Relaxed structures from a DFT study of V2B3 (Cmcm)

They can include metastable forms and reference structures, such as a clean host or a free molecule. Learned potentials proposed many of the starting structures, and made any amorphous part.

A crystal (V2B3), relaxed in rev-vdW-DF2:
{"group": "Cmcm", "cell": {"a": 3.028, "b": 18.357, "c": 2.971}, "sites": [["B", "4c", 0, 0.3311, 0.25], ["B", "4c", 0, 0.3823, 0.75], ["B", "4c", 0, 0.4764, 0.75], ["V", "4c", 0, 0.0706, 0.75], ["V", "4c", 0, 0.2052, 0.25]]}
